Relaxed surfaces of CuMg5TaSn11O30 (Cm)

Miller indices refer to the conventional cell with roughly a = 10.3 Å, b = 11.8 Å, c = 10.2 Å, beta = 90.1°. A slab's termination, or an adsorbate's site, needn't be the most stable one. Unless it was free, the lattice is the bulk crystal's, which may come from another functional.

A (130) slab (3 Cu, 15 Mg, 90 O, 33 Sn and 3 Ta atoms), relaxed in r2SCAN with the first 48 atoms held:
144
Lattice="10.2769 0 0 -0.0693 16.5794 0 0 0 24.5967" pbc="T T F"
O 5.672 2.962 11.139
O 9.681 2.967 11.137
O 5.659 8.51 11.138
O 9.625 8.455 11.148
O 5.636 14.032 11.126
O 9.602 13.984 11.155
O 2.534 13.222 11.409
O 2.591 2.102 11.467
O 2.557 7.717 11.466
Cu 7.698 1.706 11.618
Mg 7.707 7.334 11.576
Mg 7.684 12.862 11.581
Sn 0.649 1.297 11.773
Ta 4.438 1.314 11.767
Sn 0.666 6.833 11.78
Sn 4.41 6.84 11.776
Sn 0.642 12.353 11.763
Sn 4.387 12.36 11.76
O 6.28 6.062 12.038
O 6.213 0.488 12.081
O 9.106 0.45 12.096
O 9.084 6.017 12.064
O 6.257 11.605 12.082
O 9.06 11.555 12.093
O 1.143 10.549 12.439
O 3.857 16.192 12.415
O 1.166 5.036 12.474
O 3.955 5.012 12.459
O 3.932 10.542 12.466
O 1.141 16.081 12.457
Sn 5.843 4.246 12.742
Sn 9.574 4.211 12.76
Sn 9.551 9.743 12.774
Sn 5.82 9.781 12.764
Sn 5.761 15.232 12.78
Sn 9.568 15.245 12.775
Mg 2.516 9.249 12.948
Mg 2.539 3.726 12.958
O 7.662 8.92 12.957
Mg 2.509 14.768 12.957
O 7.638 14.401 13.097
O 7.685 3.474 13.171
O 4.481 2.494 13.356
O 0.675 2.572 13.386
O 0.652 8.103 13.397
O 0.666 13.615 13.396
O 4.379 13.662 13.378
O 4.458 8.065 13.471
O 5.72 1.434 7.503
O 9.619 1.384 7.484
O 9.638 6.881 7.497
O 5.761 6.953 7.507
O 9.559 12.401 7.53
O 5.401 12.506 7.532
O 2.525 11.43 7.576
O 2.564 0.643 7.806
O 2.557 6.157 7.766
Mg 7.713 0.43 7.97
Mg 7.699 5.946 8.025
O 9.112 9.893 8.103
Sn 0.601 10.936 8.14
Cu 7.775 11.304 8.059
O 6.238 15.602 8.114
Sn 4.386 16.538 8.133
Sn 0.661 5.434 8.154
Sn 4.452 5.476 8.162
Ta 4.322 11.052 8.191
Sn 0.567 16.525 8.15
O 6.3 4.564 8.284
O 6.171 10.18 8.324
O 9.001 15.583 8.343
O 9.072 4.54 8.364
O 1.157 3.577 8.681
O 3.946 9.195 8.683
O 1.099 14.667 8.676
O 3.962 3.614 8.776
O 1.172 9.159 8.871
O 3.941 14.689 8.858
Sn 9.574 2.74 9.05
Sn 5.828 2.779 9.036
Sn 9.625 8.216 9.045
Sn 5.794 8.307 9.033
Sn 9.532 13.78 9.019
Sn 5.824 13.877 8.98
Mg 2.548 2.309 9.261
Mg 2.572 7.841 9.299
O 7.684 1.943 9.356
Mg 2.475 13.487 9.391
O 7.679 7.48 9.454
O 7.614 13.065 9.485
O 4.378 6.719 9.748
O 0.741 12.217 9.718
O 4.435 1.117 9.817
O 0.717 1.161 9.755
O 0.732 6.66 9.761
O 4.13 11.993 9.775
Cu 7.654 7.992 14.669
O 5.719 4.38 14.771
O 9.624 4.352 14.79
O 5.691 9.92 14.762
O 9.647 9.947 14.764
O 9.52 15.407 14.78
O 5.735 15.461 14.763
O 2.584 3.634 15.064
O 2.572 9.103 15.141
O 2.525 14.662 15.116
Mg 7.669 14.277 15.246
Mg 7.721 3.221 15.27
Sn 0.689 2.791 15.491
Sn 4.44 2.808 15.505
Sn 0.592 8.332 15.517
Ta 4.424 8.338 15.493
Sn 0.623 13.836 15.52
Sn 4.399 13.825 15.534
O 6.248 12.979 15.654
O 9.064 12.961 15.729
O 9.114 1.924 15.822
O 6.293 1.958 15.812
O 6.195 7.393 15.761
O 9.072 7.373 15.794
O 1.203 0.998 16.188
O 3.952 1.022 16.246
O 3.884 6.668 16.207
O 1.179 6.565 16.263
O 1.13 12.083 16.309
Sn 5.807 0.091 16.374
Sn 9.627 0.074 16.369
Sn 5.792 5.557 16.417
Sn 9.639 5.562 16.414
Sn 5.866 11.135 16.359
Sn 9.528 11.117 16.393
O 3.974 12.02 16.351
Mg 2.551 5.164 16.513
Mg 2.489 10.679 16.531
Mg 2.509 16.188 16.528
O 7.698 4.84 16.701
O 7.64 15.95 16.708
O 0.701 4.13 17.049
O 4.554 9.563 16.963
O 0.585 15.212 17.049
O 4.45 15.206 17.05
O 4.416 4.202 17.054
O 0.605 9.683 17.052
O 7.672 10.712 17.081
